Relaxed structures from a DFT study of Ga on Sn's site in free-standing monolayer 1T-SnSe2

They can include metastable forms and reference structures, such as a clean host or a free molecule. Learned potentials proposed many of the starting structures, and made any amorphous part.

A slab (GaSe72Sn35, charge +2, net moment 1 μB), relaxed in r2SCAN+rVV10:
108
Lattice="22.8928 0 0 -11.4464 19.8258 0 0 0 19" pbc="T T F"
Se 9.54 14.177 7.718
Se 17.059 1.179 7.767
Se 11.489 17.574 7.811
Se 1.921 1.118 7.943
Se 5.716 1.104 7.925
Se 9.525 1.101 7.923
Se 13.321 1.109 7.897
Se 20.98 1.146 7.899
Se 7.615 4.397 7.923
Se 11.428 4.403 7.912
Se 15.239 4.434 7.902
Se 19.08 4.409 7.929
Se -1.903 7.717 7.942
Se 1.903 7.72 7.938
Se 5.709 7.693 7.92
Se 9.529 7.683 7.902
Se 13.352 7.696 7.915
Se 17.169 7.706 7.934
Se -3.81 11.015 7.93
Se 0.005 11.023 7.934
Se 3.819 11.023 7.919
Se 7.616 10.974 7.872
Se 11.459 10.96 7.864
Se 15.269 10.992 7.91
Se -5.713 14.317 7.915
Se -1.899 14.325 7.93
Se 1.92 14.332 7.923
Se 5.736 14.334 7.882
Se 13.371 14.279 7.852
Se -7.611 17.63 7.918
Se -3.808 17.625 7.929
Se 0.01 17.629 7.929
Se 3.835 17.637 7.898
Se 7.723 17.687 7.898
Se 0.005 4.425 7.954
Se 3.79 4.388 7.952
Ga 11.439 19.791 8.73
Sn 18.877 0.146 9.246
Sn 9.565 16.274 9.192
Sn 11.476 13.135 9.409
Sn 7.609 13.159 9.424
Sn -9.483 16.434 9.415
Sn 3.861 0.008 9.499
Sn 7.64 -0.001 9.507
Sn 11.428 0.003 9.503
Sn 15.203 0.011 9.454
Sn 5.722 3.313 9.515
Sn 9.526 3.304 9.503
Sn 13.328 3.316 9.484
Sn -1.91 3.386 9.526
Sn 17.128 3.372 9.469
Sn 0.002 6.649 9.533
Sn 3.813 6.625 9.515
Sn 7.622 6.599 9.5
Sn 11.435 6.6 9.496
Sn 15.247 6.622 9.511
Sn -3.822 6.652 9.521
Sn -5.713 9.915 9.511
Sn -1.904 9.929 9.519
Sn 1.909 9.926 9.513
Sn 5.714 9.899 9.489
Sn 9.533 9.878 9.458
Sn 13.36 9.885 9.487
Sn -7.598 13.178 9.477
Sn -3.8 13.212 9.508
Sn 0.003 13.221 9.512
Sn 3.81 13.216 9.494
Sn -5.691 16.502 9.502
Sn -1.898 16.518 9.512
Sn 1.905 16.519 9.503
Sn 5.711 16.511 9.468
Sn 1.899 3.348 9.564
Se 11.386 15.459 10.938
Se 19.092 2.122 11.008
Se 15.28 2.194 11.034
Se 9.546 12.136 10.995
Se 13.343 12.127 11.045
Se 7.725 15.479 10.954
Se 5.82 18.756 10.984
Se 3.786 2.176 11.096
Se 7.615 2.194 11.087
Se 11.448 2.2 11.078
Se -1.936 5.549 11.117
Se 1.911 5.548 11.12
Se 5.715 5.504 11.093
Se 9.531 5.504 11.08
Se 13.349 5.5 11.078
Se 17.169 5.5 11.092
Se -3.822 8.834 11.104
Se 0 8.835 11.106
Se 3.824 8.836 11.091
Se 7.632 8.821 11.063
Se 11.437 8.818 11.061
Se 15.258 8.817 11.088
Se -5.725 12.117 11.086
Se -1.903 12.126 11.097
Se 1.922 12.133 11.089
Se 5.749 12.144 11.057
Se -7.635 15.393 11.062
Se -3.812 15.414 11.092
Se 0.015 15.426 11.092
Se 3.85 15.437 11.071
Se -5.732 18.699 11.092
Se -1.906 18.721 11.093
Se 1.936 18.728 11.076
Se 11.475 19.627 11.161
Se -0.049 2.55 11.282
Se -9.347 18.503 11.267

A slab (GaSe72Sn35, net moment 1 μB), relaxed in r2SCAN+rVV10:
108
Lattice="22.8928 0 0 -11.4464 19.8258 0 0 0 19" pbc="T T F"
Se 1.836 1.044 7.927
Se 21.044 1.043 7.94
Se 5.707 1.092 7.899
Se 9.538 1.093 7.901
Se 13.365 1.092 7.912
Se 17.19 1.089 7.926
Se -0.004 4.397 7.88
Se 3.808 4.396 7.888
Se 7.628 4.409 7.894
Se 11.451 4.408 7.899
Se 15.271 4.405 7.908
Se 19.083 4.39 7.903
Se -1.91 7.709 7.907
Se 1.908 7.712 7.905
Se 5.722 7.719 7.907
Se 9.539 7.726 7.911
Se 13.358 7.724 7.914
Se 17.172 7.712 7.911
Se -3.816 11.015 7.925
Se 0 11.014 7.927
Se 3.816 11.02 7.932
Se 7.635 11.035 7.936
Se 11.446 11.04 7.939
Se 15.257 11.03 7.928
Se -5.728 14.318 7.93
Se -1.906 14.313 7.929
Se 1.909 14.315 7.938
Se 5.726 14.322 7.949
Se 13.339 14.343 7.95
Se -7.641 17.61 7.917
Se -3.817 17.614 7.914
Se 0.003 17.612 7.923
Se 3.82 17.614 7.935
Se 7.634 17.611 7.943
Se 9.549 14.347 7.961
Se 11.439 17.673 7.963
Sn 1.888 3.245 9.444
Sn 3.762 0.003 9.477
Sn 7.614 0.002 9.476
Sn 11.447 0 9.485
Sn 15.279 -0.002 9.501
Sn 21.008 3.245 9.459
Sn 5.713 3.294 9.467
Sn 9.536 3.302 9.465
Sn 13.359 3.301 9.476
Sn 17.182 3.292 9.491
Sn 0.001 6.582 9.463
Sn 3.811 6.587 9.472
Sn 7.628 6.606 9.478
Sn 11.447 6.61 9.476
Sn 15.267 6.606 9.486
Sn 19.083 6.587 9.48
Sn -5.723 9.913 9.497
Sn -1.909 9.903 9.495
Sn 1.909 9.903 9.498
Sn 5.723 9.913 9.501
Sn 9.538 9.923 9.506
Sn 13.356 9.923 9.505
Sn -7.637 13.239 9.514
Sn -3.819 13.22 9.503
Sn 0 13.216 9.515
Sn 3.818 13.22 9.518
Sn 7.635 13.239 9.53
Sn 11.446 13.244 9.543
Sn -5.735 16.534 9.495
Sn -1.912 16.525 9.502
Sn 1.911 16.525 9.514
Sn 5.733 16.532 9.524
Sn -9.563 16.58 9.534
Sn 7.684 19.823 9.512
Ga 11.447 19.821 9.497
Sn 9.559 16.58 9.553
Se 0.007 2.152 11.033
Se 3.815 2.213 11.049
Se 7.63 2.209 11.046
Se -1.895 5.479 11.049
Se 1.899 5.476 11.041
Se 5.723 5.501 11.047
Se 9.539 5.506 11.05
Se 11.444 2.211 11.052
Se 15.26 2.21 11.066
Se 19.084 2.216 11.072
Se 13.353 5.508 11.056
Se 17.172 5.505 11.06
Se -3.812 8.795 11.068
Se -0.001 8.787 11.064
Se 3.812 8.79 11.067
Se 7.63 8.804 11.069
Se 11.448 8.808 11.071
Se 15.265 8.808 11.07
Se -5.723 12.114 11.082
Se -1.912 12.106 11.079
Se 1.906 12.104 11.085
Se 5.722 12.109 11.093
Se 9.537 12.114 11.099
Se 13.36 12.117 11.093
Se -7.634 15.439 11.089
Se -3.822 15.424 11.076
Se -0.005 15.423 11.083
Se 3.815 15.421 11.094
Se 7.636 15.434 11.109
Se 11.452 15.432 11.12
Se -5.74 18.738 11.057
Se -1.916 18.735 11.062
Se 1.906 18.735 11.074
Se 5.736 18.737 11.085
Se -9.596 18.788 11.05
Se 9.608 18.788 11.065

A slab (GaSe72Sn35, net moment 1 μB), relaxed in r2SCAN+rVV10:
108
Lattice="22.8928 0 0 -11.4464 19.8258 0 0 0 19" pbc="T T F"
Se 20.919 1.205 7.756
Se 11.5 17.518 7.755
Se 17.135 1.119 7.908
Se 5.716 14.308 7.95
Se 9.536 14.285 7.905
Se 7.626 17.622 7.856
Se 9.502 1.095 8.03
Se 13.331 1.103 7.979
Se 0.033 4.431 8.028
Se 7.596 4.385 8.043
Se 11.426 4.4 8
Se 15.253 4.419 7.972
Se 19.095 4.427 7.978
Se -1.892 7.719 8.041
Se 5.698 7.684 8.028
Se 9.523 7.694 7.997
Se 13.353 7.708 7.992
Se 17.177 7.718 8.009
Se -3.807 11.02 8.039
Se -0.001 11.014 8.042
Se 3.805 11.008 8.012
Se 7.619 10.995 7.974
Se 11.452 11 7.965
Se 15.273 11.017 8.005
Se -5.707 14.33 8.037
Se -1.91 14.32 8.042
Se 1.898 14.315 8.005
Se 13.38 14.326 7.973
Se -7.595 17.64 8.025
Se -0.013 17.621 8.014
Se 3.802 17.626 7.952
Se 1.786 1.033 8.135
Se 5.65 1.087 8.091
Se 3.765 4.351 8.093
Se 1.901 7.709 8.051
Se -3.821 17.621 8.051
Ga 11.204 19.689 8.841
Sn 19.108 0.019 9.399
Sn 9.567 16.544 9.402
Sn 15.276 0.005 9.524
Sn -1.877 3.285 9.537
Sn 17.174 3.31 9.52
Sn 7.643 13.229 9.518
Sn 11.452 13.219 9.514
Sn 5.735 16.53 9.492
Sn -9.543 16.559 9.533
Sn 11.445 0.002 9.581
Sn 9.523 3.3 9.598
Sn 13.35 3.303 9.557
Sn -3.813 6.607 9.586
Sn 0.001 6.607 9.638
Sn 3.803 6.597 9.629
Sn 7.618 6.599 9.596
Sn 11.439 6.605 9.57
Sn 15.26 6.609 9.57
Sn -5.723 9.915 9.594
Sn -1.905 9.915 9.625
Sn 1.911 9.914 9.619
Sn 5.723 9.914 9.578
Sn 9.535 9.911 9.55
Sn 13.352 9.913 9.565
Sn -7.632 13.223 9.58
Sn -3.814 13.221 9.623
Sn 0.005 13.221 9.611
Sn 3.822 13.223 9.566
Sn -5.725 16.526 9.636
Sn -1.907 16.526 9.619
Sn 1.915 16.526 9.567
Sn -3.834 19.822 9.63
Sn 1.845 3.276 9.705
Sn 5.691 3.288 9.654
Sn -7.687 19.789 9.699
Se 9.854 18.907 10.772
Se 11.415 15.443 11.048
Se 7.682 15.491 11.045
Se 5.812 18.734 11.046
Se 15.279 2.2 11.107
Se 19.082 2.163 11.052
Se 13.354 5.503 11.14
Se 17.163 5.488 11.138
Se 7.637 8.821 11.15
Se 11.441 8.817 11.137
Se 5.753 12.15 11.129
Se 9.543 12.133 11.101
Se 13.334 12.122 11.132
Se 3.851 15.442 11.117
Se 1.95 18.734 11.132
Se 3.786 2.185 11.245
Se 7.632 2.203 11.203
Se 11.456 2.205 11.154
Se -0.07 2.328 11.236
Se -1.928 5.488 11.172
Se 1.912 5.538 11.229
Se 5.724 5.512 11.203
Se 9.541 5.51 11.165
Se -3.825 8.807 11.183
Se 0 8.819 11.204
Se 3.833 8.833 11.184
Se 15.253 8.809 11.153
Se -5.735 12.113 11.181
Se -1.902 12.121 11.196
Se 1.928 12.132 11.174
Se -7.659 15.415 11.169
Se -3.811 15.417 11.203
Se 0.022 15.432 11.175
Se -9.464 18.602 11.234
Se -5.697 18.713 11.228
Se -1.882 18.731 11.186

A slab (GaSe72Sn35, net moment 1 μB), relaxed in r2SCAN+rVV10:
108
Lattice="22.8928 0 0 -11.4464 19.8258 0 0 0 19" pbc="T T F"
Se 11.553 17.46 7.722
Se 17.019 1.179 7.833
Se 20.95 1.147 7.876
Se 11.437 10.951 7.937
Se 13.4 14.227 7.892
Se 1.85 1.089 8.038
Se 9.491 1.082 8.047
Se 13.302 1.096 8.002
Se 7.585 4.383 8.038
Se 11.42 4.39 8.002
Se 15.234 4.422 7.975
Se 19.124 4.388 8.015
Se 0.015 4.453 8.013
Se -1.883 7.73 8.01
Se 1.916 7.746 8.029
Se 5.706 7.7 8.027
Se 9.518 7.678 7.997
Se 13.351 7.673 7.979
Se 17.192 7.686 7.996
Se -3.796 11.019 8
Se 0.028 11.048 8.031
Se 7.638 11.023 8
Se 15.299 10.97 7.958
Se 3.829 11.052 8.03
Se -5.695 14.309 7.987
Se -1.882 14.34 8.035
Se 1.933 14.335 8.043
Se 9.534 14.299 7.955
Se 5.763 14.356 8.032
Se -7.61 17.623 7.991
Se 3.859 17.631 8.023
Se 7.731 17.668 8.033
Se 5.682 1.095 8.051
Se 3.77 4.373 8.079
Se -3.807 17.636 8.055
Se -0.002 17.629 8.053
Ga 11.356 19.675 8.677
Sn 18.88 0.146 9.257
Sn 13.399 16.4 9.433
Sn 17.157 3.356 9.537
Sn 13.37 9.871 9.538
Sn 11.474 13.129 9.485
Sn -7.597 13.164 9.525
Sn 9.71 16.463 9.529
Sn 3.77 0.008 9.583
Sn 11.411 0.001 9.622
Sn 15.206 0.006 9.556
Sn -1.833 3.349 9.626
Sn 5.683 3.305 9.64
Sn 9.508 3.295 9.607
Sn 13.332 3.308 9.566
Sn -3.795 6.634 9.582
Sn 0.01 6.64 9.614
Sn 3.807 6.635 9.617
Sn 7.612 6.596 9.602
Sn 11.433 6.592 9.572
Sn 15.263 6.604 9.573
Sn -5.701 9.903 9.564
Sn -1.892 9.929 9.593
Sn 1.925 9.938 9.61
Sn 5.735 9.929 9.596
Sn 9.533 9.883 9.557
Sn -3.799 13.214 9.588
Sn 0.018 13.232 9.618
Sn 3.842 13.24 9.621
Sn 7.668 13.225 9.588
Sn -5.717 16.498 9.597
Sn -1.903 16.52 9.632
Sn 1.925 16.528 9.624
Sn 5.769 16.53 9.617
Sn -3.857 19.82 9.639
Sn 1.839 3.339 9.701
Se 10.982 18.992 10.991
Se 19.122 2.084 11.056
Se 15.275 2.199 11.113
Se 13.351 5.496 11.146
Se 11.447 8.794 11.131
Se 15.281 8.79 11.14
Se -5.728 12.103 11.142
Se 9.577 12.093 11.12
Se 13.373 12.072 11.093
Se 11.553 15.276 11.081
Se -7.652 15.364 11.109
Se 5.819 18.796 11.072
Se 3.773 2.162 11.207
Se 7.595 2.189 11.204
Se 11.45 2.207 11.176
Se 5.712 5.508 11.199
Se 9.536 5.505 11.17
Se 17.177 5.49 11.155
Se -1.955 5.56 11.177
Se 1.94 5.593 11.211
Se -3.826 8.835 11.161
Se 0.011 8.845 11.185
Se 7.647 8.809 11.164
Se 3.838 8.858 11.186
Se -1.898 12.131 11.18
Se 1.93 12.14 11.194
Se 5.78 12.165 11.178
Se -3.814 15.413 11.188
Se 0.011 15.429 11.204
Se 3.872 15.455 11.199
Se 7.724 15.49 11.157
Se -5.82 18.696 11.204
Se -1.94 18.721 11.213
Se 1.928 18.749 11.19
Se -0.033 2.477 11.278
Se -9.641 18.436 11.269

A slab (GaSe72Sn35, charge +1), relaxed in r2SCAN+rVV10:
108
Lattice="22.8928 0 0 -11.4464 19.8258 0 0 0 19" pbc="T T F"
Se 11.534 17.444 7.723
Se 17.023 1.185 7.845
Se 20.94 1.159 7.869
Se 11.448 10.943 7.94
Se 13.4 14.226 7.894
Se 9.539 14.295 7.949
Se 1.844 1.081 8.042
Se 5.681 1.097 8.045
Se 13.302 1.095 8.011
Se 7.589 4.385 8.044
Se 11.413 4.385 8.01
Se 15.242 4.421 7.985
Se 19.114 4.387 8.024
Se 0.019 4.462 8.019
Se -1.88 7.737 8.021
Se 1.915 7.749 8.042
Se 5.709 7.702 8.039
Se 9.517 7.675 8.003
Se 13.353 7.673 7.985
Se 17.19 7.685 8.005
Se -3.789 11.021 8.01
Se 0.027 11.048 8.044
Se 7.63 11.015 8.01
Se 15.291 10.963 7.964
Se 3.84 11.056 8.047
Se -5.69 14.312 7.992
Se -1.883 14.339 8.046
Se -7.605 17.629 7.995
Se 3.859 17.629 8.039
Se 9.495 1.087 8.051
Se 3.758 4.365 8.088
Se 1.942 14.347 8.061
Se 5.768 14.363 8.051
Se -3.813 17.633 8.059
Se 0.012 17.63 8.065
Se 7.784 17.672 8.066
Ga 11.338 19.677 8.669
Sn 18.885 0.162 9.273
Sn 13.406 16.396 9.437
Sn 17.155 3.362 9.549
Sn 13.372 9.865 9.543
Sn 11.479 13.115 9.483
Sn -7.595 13.159 9.53
Sn 9.727 16.446 9.509
Sn 3.77 0.011 9.566
Sn 11.409 0.003 9.628
Sn 15.206 0.01 9.568
Sn 5.681 3.303 9.643
Sn 9.507 3.295 9.612
Sn 13.33 3.309 9.575
Sn -1.834 3.358 9.629
Sn -3.796 6.639 9.595
Sn 0.01 6.647 9.624
Sn 3.807 6.636 9.629
Sn 7.611 6.593 9.611
Sn 11.433 6.589 9.579
Sn 15.263 6.604 9.581
Sn -5.699 9.902 9.573
Sn -1.891 9.93 9.606
Sn 1.926 9.94 9.626
Sn 5.736 9.928 9.61
Sn 9.533 9.876 9.563
Sn -3.796 13.211 9.597
Sn 0.019 13.231 9.633
Sn 3.844 13.24 9.639
Sn 7.673 13.219 9.594
Sn -5.713 16.492 9.599
Sn -1.901 16.52 9.64
Sn 1.928 16.529 9.638
Sn 5.775 16.535 9.637
Sn -3.859 19.822 9.637
Sn 1.833 3.348 9.708
Se 10.948 18.974 10.976
Se 19.113 2.091 11.066
Se 15.284 2.206 11.123
Se 11.454 8.798 11.136
Se 15.272 8.792 11.147
Se -5.725 12.106 11.149
Se 9.583 12.09 11.123
Se 13.375 12.066 11.098
Se 11.525 15.274 11.07
Se -7.646 15.366 11.112
Se 5.824 18.801 11.084
Se 3.757 2.142 11.203
Se 7.596 2.188 11.206
Se 11.442 2.206 11.184
Se 5.71 5.502 11.209
Se 9.532 5.498 11.178
Se 13.352 5.496 11.155
Se 17.174 5.489 11.167
Se -1.95 5.565 11.186
Se 1.935 5.592 11.222
Se -3.824 8.84 11.173
Se 0.006 8.845 11.198
Se 7.64 8.807 11.173
Se 3.847 8.865 11.201
Se -1.901 12.128 11.192
Se 1.935 12.144 11.211
Se 5.784 12.167 11.192
Se -3.822 15.412 11.193
Se 0.02 15.434 11.216
Se 3.87 15.456 11.215
Se 7.779 15.522 11.153
Se -5.851 18.686 11.194
Se -1.946 18.722 11.218
Se 1.922 18.742 11.198
Se -0.034 2.476 11.277
Se -9.679 18.425 11.273

A slab (GaSe72Sn35, charge +1), relaxed in r2SCAN+rVV10:
108
Lattice="22.8928 0 0 -11.4464 19.8258 0 0 0 19" pbc="T T F"
Se 20.892 1.088 7.741
Se 18.969 4.475 7.694
Se 13.309 1.107 7.836
Se 17.103 1.098 7.781
Se 15.199 4.432 7.81
Se 3.941 4.458 7.777
Se 17.144 7.747 7.848
Se 1.931 1.081 7.949
Se 9.511 1.1 7.892
Se 0.012 4.285 7.896
Se 7.646 4.41 7.891
Se 11.417 4.428 7.87
Se -1.894 7.681 7.866
Se 1.915 7.676 7.895
Se 5.747 7.746 7.897
Se 9.537 7.749 7.904
Se 13.328 7.755 7.884
Se -3.803 10.996 7.906
Se 0.015 10.981 7.911
Se 3.824 10.999 7.931
Se 7.646 11.052 7.945
Se 15.251 11.053 7.931
Se -5.702 14.311 7.945
Se -1.895 14.288 7.914
Se 1.917 14.287 7.908
Se 5.738 14.305 7.939
Se -3.812 17.588 7.918
Se -0.007 17.598 7.877
Se 3.802 17.592 7.861
Se 7.636 17.58 7.912
Se 5.681 1.08 7.957
Se 11.449 11.069 7.956
Se 9.565 14.359 7.988
Se 13.342 14.401 8.03
Se -7.605 17.594 7.976
Se 11.466 17.676 8.05
Ga 22.826 0.103 8.846
Sn 20.757 3.345 9.178
Sn 2.141 3.384 9.255
Sn 18.946 -0.001 9.36
Sn 13.313 3.314 9.422
Sn 17.069 3.314 9.355
Sn 15.231 6.634 9.422
Sn 19.041 6.627 9.396
Sn -0.01 19.808 9.444
Sn 3.747 19.814 9.399
Sn 5.793 3.284 9.483
Sn 9.545 3.307 9.474
Sn -0.008 6.591 9.455
Sn 3.856 6.643 9.453
Sn 7.651 6.625 9.471
Sn 11.439 6.63 9.467
Sn -5.723 9.917 9.477
Sn -1.903 9.898 9.478
Sn 1.909 9.902 9.496
Sn 5.743 9.935 9.509
Sn 9.549 9.942 9.515
Sn 13.351 9.94 9.508
Sn -7.602 13.218 9.544
Sn -3.801 13.2 9.503
Sn 0.006 13.201 9.492
Sn 3.813 13.212 9.508
Sn 7.642 13.242 9.541
Sn -5.692 16.5 9.544
Sn -1.897 16.503 9.483
Sn 1.894 16.508 9.461
Sn 5.691 16.52 9.481
Sn -3.776 19.792 9.497
Sn 11.47 13.25 9.583
Sn 9.557 16.532 9.557
Sn -7.576 19.74 9.608
Sn -9.463 16.561 9.679
Se 19.053 2.263 10.892
Se -1.91 5.361 10.932
Se 3.756 2.246 11.036
Se 11.45 2.201 11.026
Se 15.235 2.206 10.974
Se 1.888 5.405 10.981
Se 5.718 5.5 11.029
Se 9.541 5.513 11.048
Se 13.356 5.506 11.013
Se 17.157 5.49 10.953
Se -3.797 8.742 11.033
Se 15.27 8.794 11.045
Se 1.901 18.733 11.019
Se 5.639 18.764 11.004
Se 7.65 2.21 11.075
Se -0.003 8.753 11.055
Se 3.808 8.783 11.071
Se 7.631 8.81 11.076
Se 11.448 8.812 11.074
Se -5.675 12.056 11.09
Se -1.889 12.079 11.07
Se 1.907 12.092 11.078
Se 5.721 12.127 11.102
Se 9.535 12.136 11.122
Se 13.366 12.107 11.127
Se -3.77 15.395 11.09
Se 0.013 15.407 11.059
Se 3.802 15.428 11.065
Se 7.6 15.489 11.115
Se -5.591 18.733 11.122
Se -1.847 18.715 11.058
Se 22.387 0.494 11.177
Se -7.553 15.34 11.157
Se 11.436 15.469 11.173
Se 9.185 18.801 11.247
Se -9.134 18.561 11.306

A slab (GaSe72Sn35, charge +1), relaxed in r2SCAN+rVV10:
108
Lattice="22.8928 0 0 -11.4464 19.8258 0 0 0 19" pbc="T T F"
Se 2.101 1.124 7.725
Se 18.932 4.501 7.832
Se 5.821 1.117 7.893
Se 20.912 1.12 7.864
Se 3.839 4.431 7.937
Se 7.69 4.45 7.931
Se 9.593 1.111 7.958
Se 13.381 1.105 7.993
Se 17.202 1.088 8.012
Se 11.474 4.436 7.972
Se 15.237 4.427 7.969
Se -1.893 7.681 8.028
Se 1.89 7.662 8.04
Se 5.721 7.723 8
Se 9.555 7.759 7.993
Se 13.353 7.763 7.997
Se 17.148 7.772 7.999
Se 3.79 10.985 8.04
Se 7.628 11.043 8.033
Se 11.441 11.074 8.039
Se 15.25 11.074 8.046
Se -1.917 14.299 8.045
Se 1.888 14.289 8.04
Se 5.691 14.304 8.037
Se 13.334 14.369 8.047
Se -7.627 17.608 7.998
Se -3.798 17.607 7.993
Se 0.003 17.605 8.005
Se 3.802 17.593 8.013
Se 7.589 17.587 8.013
Se 11.43 17.697 8.042
Se 0.032 4.261 8.054
Se -3.819 11.014 8.06
Se -0.01 10.984 8.055
Se -5.734 14.325 8.06
Se 9.543 14.398 8.086
Ga 0.072 0.176 8.673
Sn 20.747 3.399 9.264
Sn 3.948 0.029 9.44
Sn 7.697 0.009 9.529
Sn 2.069 3.199 9.493
Sn 5.827 3.338 9.477
Sn 9.587 3.324 9.534
Sn 17.11 3.298 9.534
Sn 13.356 3.317 9.566
Sn 0.012 6.571 9.626
Sn 3.833 6.585 9.584
Sn 7.658 6.643 9.553
Sn 11.455 6.641 9.566
Sn 15.244 6.638 9.559
Sn 19.039 6.662 9.554
Sn -1.907 9.903 9.631
Sn 1.9 9.889 9.631
Sn 5.714 9.906 9.603
Sn 9.54 9.949 9.603
Sn -5.747 9.954 9.62
Sn 13.344 9.955 9.604
Sn -3.813 13.223 9.64
Sn -0.006 13.204 9.63
Sn 3.798 13.199 9.621
Sn 7.599 13.221 9.626
Sn -7.652 13.267 9.638
Sn 11.423 13.264 9.642
Sn -5.695 16.539 9.602
Sn -1.896 16.518 9.597
Sn 1.898 16.509 9.6
Sn 5.692 16.505 9.618
Sn 13.318 16.567 9.571
Sn 7.617 19.745 9.621
Sn 0.018 19.821 9.565
Sn 3.795 19.804 9.583
Sn 9.459 16.574 9.705
Se 0.484 0.86 10.977
Se 3.973 2.225 11.064
Se 7.683 2.223 11.093
Se 11.467 2.216 11.135
Se 19.186 2.239 11.056
Se 1.892 5.342 11.142
Se -1.925 5.392 11.072
Se 5.765 5.494 11.114
Se 9.553 5.519 11.125
Se 13.361 5.525 11.14
Se 17.176 5.496 11.108
Se -1.901 18.743 11.146
Se -5.684 18.777 11.114
Se 15.277 2.22 11.152
Se 3.799 8.744 11.184
Se -3.826 8.798 11.188
Se -0.006 8.757 11.207
Se 7.637 8.815 11.165
Se 11.449 8.831 11.168
Se 15.255 8.822 11.173
Se -1.913 12.1 11.213
Se 1.895 12.088 11.206
Se 5.689 12.071 11.196
Se 9.532 12.138 11.205
Se -5.743 12.158 11.216
Se 13.346 12.161 11.204
Se -3.813 15.44 11.195
Se -0.009 15.419 11.189
Se 3.786 15.409 11.193
Se 7.566 15.364 11.218
Se 11.464 15.511 11.204
Se -7.663 15.56 11.197
Se 1.876 18.729 11.165
Se 5.647 18.745 11.177
Se 9.274 18.625 11.274
Se -9.348 19.004 11.275

A slab (GaSe72Sn35, charge +1, net moment 2 μB), relaxed in r2SCAN+rVV10:
108
Lattice="22.8928 0 0 -11.4464 19.8258 0 0 0 19" pbc="T T F"
Se 3.932 4.48 7.749
Se 18.953 4.478 7.731
Se 2.004 1.07 7.757
Se 5.788 1.117 7.846
Se -0.035 4.345 7.845
Se 9.57 1.104 7.906
Se 13.367 1.108 7.926
Se 17.176 1.09 7.912
Se 20.961 1.093 7.868
Se 7.676 4.433 7.867
Se 11.463 4.424 7.906
Se 15.22 4.42 7.878
Se -1.903 7.695 7.876
Se 1.919 7.712 7.874
Se 5.751 7.74 7.88
Se 9.56 7.741 7.904
Se 13.348 7.731 7.901
Se 17.151 7.751 7.878
Se -3.816 11.022 7.924
Se 0.012 11.019 7.92
Se 3.812 11.022 7.924
Se 7.645 11.043 7.928
Se 11.444 11.042 7.926
Se 15.263 11.043 7.921
Se -5.719 14.315 7.936
Se -1.902 14.318 7.937
Se 1.909 14.314 7.943
Se 5.719 14.324 7.946
Se 13.353 14.33 7.928
Se -7.628 17.615 7.916
Se -3.794 17.626 7.917
Se 0.005 17.624 7.935
Se 3.822 17.619 7.942
Se 7.616 17.617 7.948
Se 11.441 17.612 7.937
Se 9.541 14.345 7.954
Ga 0.058 0.047 8.686
Sn 2.103 3.392 9.229
Sn 20.773 3.429 9.192
Sn 3.921 0.017 9.401
Sn 5.801 3.327 9.416
Sn 17.105 3.314 9.437
Sn 0.016 6.623 9.446
Sn -3.844 6.664 9.428
Sn 3.852 6.653 9.432
Sn 7.683 0.003 9.474
Sn 11.457 0.001 9.507
Sn 9.567 3.322 9.483
Sn 13.345 3.318 9.494
Sn 7.658 6.634 9.465
Sn 11.453 6.628 9.488
Sn 15.248 6.63 9.462
Sn -5.727 9.936 9.494
Sn -1.898 9.92 9.491
Sn 1.912 9.921 9.492
Sn 5.733 9.929 9.497
Sn 9.546 9.929 9.505
Sn 13.355 9.93 9.498
Sn -7.622 13.222 9.511
Sn -3.802 13.219 9.515
Sn 0.005 13.218 9.517
Sn 3.812 13.214 9.522
Sn 7.62 13.215 9.522
Sn 11.441 13.22 9.519
Sn -5.692 16.518 9.505
Sn -1.893 16.521 9.514
Sn 1.903 16.518 9.524
Sn 5.701 16.509 9.535
Sn 13.366 16.492 9.495
Sn 3.792 19.819 9.508
Sn 7.587 19.795 9.518
Sn 9.503 16.515 9.561
Se 3.813 2.219 10.956
Se 7.624 2.214 11.042
Se 19.196 2.241 10.975
Se -1.893 5.414 10.953
Se 1.914 5.458 10.972
Se 5.718 5.5 11.005
Se 17.199 5.511 11.007
Se 0.236 0.189 11.111
Se 11.462 2.212 11.08
Se 15.281 2.218 11.07
Se 9.544 5.528 11.06
Se 13.368 5.521 11.061
Se -3.809 8.785 11.06
Se 0.011 8.773 11.058
Se 3.806 8.78 11.059
Se 7.641 8.809 11.07
Se 11.451 8.82 11.076
Se 15.279 8.812 11.064
Se -5.717 12.123 11.091
Se -1.901 12.109 11.089
Se 1.904 12.1 11.093
Se 5.717 12.108 11.099
Se 9.542 12.127 11.097
Se 13.363 12.141 11.088
Se -7.624 15.449 11.097
Se -3.803 15.423 11.095
Se -0.004 15.416 11.101
Se 3.808 15.415 11.111
Se 7.603 15.398 11.121
Se 11.464 15.454 11.095
Se -1.903 18.737 11.085
Se 1.899 18.736 11.098
Se 5.687 18.745 11.107
Se -5.702 18.76 11.055
Se 9.239 18.592 11.269
Se -9.28 18.694 11.253
